Relaxed point defects in Mo3N2 (R-3m)

Each is one defect in a periodic cell, named by the atoms that it adds and removes. Nearby atoms may have rearranged, and its site needn't be the most stable one. Unless it was free, the lattice is the bulk crystal's, which may come from another functional.

Au in place of one Mo atom (AuMo47N32), relaxed in r2SCAN:
80
Lattice="5.7016 -3.2918 -7.9598 0 6.5836 -7.9598 5.7016 3.2918 7.9598" pbc="T T T"
Mo 5.704 3.293 -15.832
Au 5.705 3.294 -12.802
Mo 5.705 1.617 -10.753
Mo 4.253 4.132 -10.753
Mo 7.156 4.132 -10.752
N 5.705 -1.622 -9.411
N 4.27 0.839 -9.44
N 7.138 0.839 -9.439
N 2.861 3.279 -9.44
N 8.548 3.279 -9.439
N 1.448 5.751 -9.411
N 4.296 5.762 -9.439
N 7.114 5.763 -9.439
N 9.961 5.751 -9.412
N 5.704 3.293 -9.324
Mo 4.313 -0.766 -7.962
Mo 7.097 -0.765 -7.961
Mo 5.703 1.594 -7.96
Mo 2.861 1.652 -7.965
Mo 1.493 4.118 -7.962
Mo 4.231 4.142 -7.96
Mo 7.177 4.144 -7.96
Mo 9.919 4.118 -7.962
Mo 2.886 6.529 -7.961
Mo 8.525 6.531 -7.962
N 5.705 -0.025 -6.472
N 4.284 2.474 -6.513
N 7.126 2.473 -6.515
N 5.704 4.934 -6.515
N 2.831 4.953 -6.472
N 8.579 4.953 -6.472
Mo 7.148 -0.85 -5.143
Mo 4.262 -0.85 -5.143
Mo 2.856 1.649 -5.142
Mo 5.705 1.646 -5.148
Mo 8.553 1.649 -5.142
Mo 1.395 4.116 -5.143
Mo 4.278 4.118 -5.148
Mo 7.132 4.118 -5.148
Mo 10.015 4.116 -5.143
Mo 2.837 6.615 -5.143
Mo 5.705 6.583 -5.142
Mo 8.572 6.615 -5.143
Mo 2.853 0.01 -2.817
Mo 5.705 0.013 -2.829
Mo 8.556 0.01 -2.818
Mo 1.435 2.466 -2.817
Mo 4.282 2.472 -2.812
Mo 7.128 2.472 -2.812
Mo 9.974 2.466 -2.818
Mo 2.863 4.934 -2.829
Mo 5.705 4.936 -2.812
Mo 8.545 4.934 -2.829
Mo 4.287 7.405 -2.818
Mo 7.122 7.405 -2.818
N 2.852 1.647 -1.436
N 8.557 1.646 -1.437
N 5.704 1.651 -1.447
N 4.282 4.114 -1.447
N 7.127 4.115 -1.444
N 5.705 6.588 -1.437
Mo 5.705 -0.002 -0.005
Mo 4.299 2.482 -0.002
Mo 7.11 2.479 -0.002
Mo 2.851 4.941 -0.005
Mo 5.702 4.918 -0.002
N 1.497 0.864 1.28
N 9.913 0.865 1.282
N 5.705 8.152 1.282
N 4.287 0.819 1.466
N 7.123 0.818 1.467
N 2.852 3.303 1.466
N 5.705 3.294 1.453
N 8.557 3.303 1.465
N 4.27 5.759 1.467
N 7.14 5.759 1.465
Mo 4.291 2.477 2.818
Mo 7.119 2.478 2.818
Mo 5.705 4.926 2.818
Mo 5.705 3.294 5.192

Au in place of one N atom (AuMo48N31), relaxed in r2SCAN:
80
Lattice="5.7016 -3.2918 -7.9598 0 6.5836 -7.9598 5.7016 3.2918 7.9598" pbc="T T T"
Mo 5.705 3.294 -15.861
Mo 5.704 3.294 -12.993
Mo 5.705 1.165 -11.037
Mo 3.861 4.358 -11.037
Mo 7.548 4.357 -11.036
Au 5.704 3.293 -9.843
N 5.705 -1.661 -9.392
N 4.263 0.791 -9.396
N 7.146 0.79 -9.397
N 2.817 3.297 -9.396
N 8.593 3.297 -9.397
N 1.414 5.771 -9.392
N 4.258 5.793 -9.397
N 7.151 5.793 -9.397
N 9.996 5.771 -9.392
Mo 4.334 -0.802 -7.937
Mo 7.075 -0.802 -7.937
Mo 5.706 1.501 -7.937
Mo 1.472 4.155 -7.937
Mo 4.153 4.191 -7.937
Mo 7.256 4.19 -7.937
Mo 9.937 4.154 -7.937
Mo 2.843 6.529 -7.937
Mo 8.566 6.529 -7.937
N 5.705 -0.005 -6.488
N 4.273 2.467 -6.533
N 7.136 2.467 -6.532
N 2.849 4.943 -6.487
N 5.705 4.946 -6.532
N 8.561 4.942 -6.488
Mo 4.275 -0.776 -5.158
Mo 7.135 -0.777 -5.157
Mo 1.465 4.09 -5.158
Mo 9.944 4.09 -5.158
Mo 2.895 6.567 -5.157
Mo 8.514 6.567 -5.158
Mo 2.861 1.652 -5.149
Mo 5.704 1.677 -5.146
Mo 8.549 1.651 -5.149
Mo 4.304 4.102 -5.146
Mo 7.105 4.102 -5.146
Mo 5.705 6.578 -5.149
Mo 5.705 0.015 -2.804
Mo 2.808 0.085 -2.789
Mo 8.602 0.085 -2.788
Mo 1.477 2.389 -2.789
Mo 9.932 2.389 -2.789
Mo 4.295 2.48 -2.8
Mo 7.115 2.479 -2.8
Mo 2.865 4.933 -2.804
Mo 5.705 4.922 -2.8
Mo 8.545 4.933 -2.804
Mo 4.374 7.407 -2.788
Mo 7.035 7.407 -2.789
N 5.705 1.651 -1.459
N 4.282 4.115 -1.459
N 7.127 4.115 -1.46
N 2.89 1.669 -1.341
N 8.519 1.669 -1.341
N 5.705 6.544 -1.341
Mo 5.705 0.011 -0.005
Mo 4.343 2.507 0.031
Mo 7.068 2.508 0.031
Mo 2.862 4.934 -0.005
Mo 5.706 4.867 0.031
Mo 8.545 4.933 -0.005
N 4.286 0.836 1.435
N 7.123 0.836 1.434
N 2.867 3.294 1.435
N 8.543 3.294 1.435
N 4.286 5.751 1.435
N 7.124 5.752 1.435
N 1.422 0.821 1.492
N 9.987 0.821 1.491
N 5.705 3.294 1.547
N 5.705 8.239 1.491
Mo 4.26 2.459 2.858
Mo 7.15 2.459 2.859
Mo 5.705 4.962 2.859
Mo 5.705 3.294 5.158
